Relaxed point defects in Tl3PbAl7S13 (R3c)

Each is one defect in a periodic cell, named by the atoms that it adds and removes. Nearby atoms may have rearranged, and its site needn't be the most stable one. Unless it was free, the lattice is the bulk crystal's, which may come from another functional.

P in place of one S atom (Al14PPb2S25Tl6, charge +1), loosely relaxed in r2SCAN:
48
Lattice="12.209 0 0 6.1045 -10.5733 0 6.1045 -3.5244 -10.1322" pbc="T T T"
P 6.268 -3.907 -9.984
S 9.977 -4.329 -9.767
S 15.71 -6.356 -9.462
S 11.089 -10.759 -9.36
Pb 12.205 -6.945 -9.327
Tl 18.027 -8.24 -9.097
Tl 20.518 -11.746 -8.778
Tl 16.222 -12.077 -8.635
S 6.774 -5.06 -8.146
S 9.809 -7.367 -7.859
Al 9.188 -5.192 -7.872
S 13.662 -8.745 -7.802
S 12.992 -4.816 -7.848
Al 5.869 -3.011 -7.686
Al 15.236 -5.248 -7.55
Al 12.222 -10.442 -7.443
S 16.006 -3.172 -7.07
S 13.495 -12.232 -6.944
S 9.852 -4.164 -6.009
S 10.734 -10.253 -5.804
Al 10.259 -8.103 -5.758
S 15.819 -6.523 -5.82
Al 11.997 -4.773 -5.839
Al 14.199 -8.014 -5.74
S 12.193 -6.967 -4.99
S 13.223 -3.449 -4.55
S 14.721 -9.737 -4.436
S 8.594 -7.645 -4.376
Pb 18.249 -10.77 -4.235
Tl 12.387 -11.438 -3.539
Tl 15.87 -4.564 -3.514
Tl 8.407 -4.888 -3.272
S 8.508 -10.931 -2.954
S 10.661 -1.953 -2.744
Al 12.293 -7.089 -2.609
Al 9.212 -8.783 -2.536
Al 12.226 -3.58 -2.546
Al 15.265 -8.895 -2.416
S 17.557 -8.812 -2.441
S 11.392 -9.017 -2.033
S 14.418 -6.862 -1.998
S 11.032 -5.376 -1.93
S 13.839 -3.421 -1.002
Al 2.123 -1.258 -0.947
S 14.635 -10.297 -0.788
S 8.362 -7.711 -0.739
Al 10.211 -1.167 -0.67
Al 6.331 -8.486 -0.44

P in place of one S atom (Al14PPb2S25Tl6, atomic moments summing to 0.6 μB), relaxed in r2SCAN:
48
Lattice="12.209 0 0 6.1045 -10.5733 0 6.1045 -3.5244 -10.1322" pbc="T T T"
P 6.083 -3.503 -10.059
S 11.105 -10.521 -9.555
S 15.777 -6.283 -9.552
S 9.731 -4.333 -9.53
Pb 12.151 -6.952 -9.327
Tl 21.22 -12.159 -8.881
Tl 18.173 -7.896 -8.682
Tl 16.059 -12.064 -8.628
S 13.64 -8.822 -7.878
S 13.043 -4.829 -7.853
S 9.897 -7.395 -7.841
Al 6.146 -3.521 -7.733
Al 12.236 -10.582 -7.566
Al 9.106 -5.269 -7.578
Al 15.26 -5.304 -7.602
S 13.469 -12.357 -7.017
S 6.945 -5.482 -7.028
S 16.193 -3.32 -7.008
S 10.73 -10.372 -5.924
S 15.803 -6.627 -5.89
S 10.036 -4.107 -5.902
Al 10.303 -8.212 -5.794
Al 14.152 -8.085 -5.82
Al 12.123 -4.793 -5.797
S 12.201 -7.03 -5.026
S 14.639 -9.788 -4.491
S 8.594 -7.795 -4.461
S 13.363 -3.534 -4.469
Pb 18.359 -10.574 -4.226
Tl 12.291 -11.484 -3.625
Tl 8.301 -4.96 -3.58
Tl 15.927 -4.701 -3.512
S 8.441 -10.924 -2.785
S 17.476 -8.355 -2.828
S 10.719 -1.83 -2.825
Al 15.252 -8.759 -2.596
Al 12.207 -7.042 -2.636
Al 9.181 -8.779 -2.52
Al 12.203 -3.546 -2.535
S 11.362 -9.009 -2.072
S 10.933 -5.326 -2.062
S 14.333 -6.808 -2.029
S 14.665 -10.217 -0.951
S 8.274 -7.579 -0.855
S 13.685 -3.345 -0.872
Al 6.21 -8.389 -0.761
Al 1.848 -1.155 -0.714
Al 10.311 -1.074 -0.74
